Relaxed structures: Cmm2 V2MoO8(010) on P4mm BaTiO3(110)

3 cells of V2MoO8(010) on 2 of BaTiO3(110), with [001] along [001]; the film is strained by +2.6% and +1.0% in the plane and −1.5% along its normal. The learned potential PET-MAD placed the film on the substrate, for up to three pairs of terminations. DFT then relaxed up to 6 Å on each side of the interface, with the rest of the substrate held and the rest of the film rigid, and the same atoms of each slab alone.

The strained slab of Cmm2 V2MoO8(010) alone (9 Mo, 72 O and 18 V atoms), relaxed in r2SCAN+rVV10:
99
Lattice="4.0379 0 0 0 11.2463 0 0 0 40.32" pbc="T T F"
O 2.205 0.598 6.744
O 2.205 4.346 6.744
O 2.204 8.095 6.744
O 0.296 2.553 6.882
O 0.296 6.302 6.882
O 0.296 10.051 6.881
V 1.881 2.736 7.135
V 1.881 6.484 7.135
V 1.881 10.234 7.135
O 2.063 2.655 8.876
O 2.063 6.404 8.876
O 2.063 10.153 8.876
O 2.017 0.902 10.73
O 0 2.843 10.709
Mo 1.705 2.925 10.716
O 2.017 4.651 10.73
O 0 6.592 10.708
Mo 1.705 6.673 10.716
O 2.017 8.4 10.729
O 0 10.341 10.708
Mo 1.705 10.422 10.716
O 2.047 2.677 12.56
O 2.047 6.425 12.56
O 2.047 10.174 12.56
O 0.052 2.548 14.264
V 1.628 2.763 14.282
O 0.052 6.296 14.264
V 1.628 6.511 14.282
O 0.052 10.045 14.264
V 1.628 10.26 14.282
O 1.948 0.767 14.644
O 1.948 4.516 14.644
O 1.948 8.265 14.644
O 1.944 2.641 16.227
O 1.944 6.389 16.227
O 1.944 10.138 16.227
O 0.05 0.685 16.595
V 1.626 0.894 16.578
O 0.05 4.433 16.595
V 1.626 4.643 16.578
O 0.05 8.182 16.595
V 1.626 8.392 16.578
O 2.045 0.798 18.309
O 2.045 4.547 18.309
O 2.045 8.296 18.309
O 0.01 0.795 20.162
Mo 1.683 1.006 20.158
O 2.007 2.721 20.167
O 0.01 4.543 20.162
Mo 1.683 4.755 20.158
O 2.007 6.47 20.167
O 0.01 8.292 20.162
Mo 1.683 8.503 20.158
O 2.007 10.218 20.167
O 2.047 0.802 22.017
O 2.047 4.551 22.017
O 2.047 8.3 22.017
O 0.052 0.673 23.721
V 1.628 0.888 23.739
O 0.052 4.422 23.721
V 1.628 4.637 23.739
O 0.052 8.171 23.721
V 1.628 8.386 23.739
O 1.948 2.642 24.101
O 1.948 6.39 24.101
O 1.948 10.139 24.101
O 1.944 0.766 25.684
O 1.944 4.515 25.684
O 1.944 8.264 25.684
V 1.626 2.769 26.035
V 1.626 6.517 26.035
V 1.626 10.266 26.035
O 0.05 2.559 26.052
O 0.05 6.308 26.052
O 0.05 10.056 26.052
O 2.045 2.673 27.766
O 2.045 6.421 27.766
O 2.045 10.17 27.766
O 2.013 0.859 29.619
O 0.009 2.772 29.624
Mo 1.693 2.88 29.623
O 2.013 4.608 29.619
O 0.009 6.521 29.624
Mo 1.693 6.629 29.623
O 2.013 8.357 29.619
O 0.009 10.27 29.624
Mo 1.693 10.378 29.623
O 2.054 2.662 31.483
O 2.054 6.41 31.483
O 2.054 10.159 31.483
V 1.896 2.743 33.231
V 1.896 6.492 33.231
V 1.896 10.241 33.231
O 0.312 2.577 33.499
O 0.312 6.326 33.499
O 0.312 10.075 33.499
O 2.214 0.613 33.6
O 2.214 4.362 33.6
O 2.214 8.111 33.6
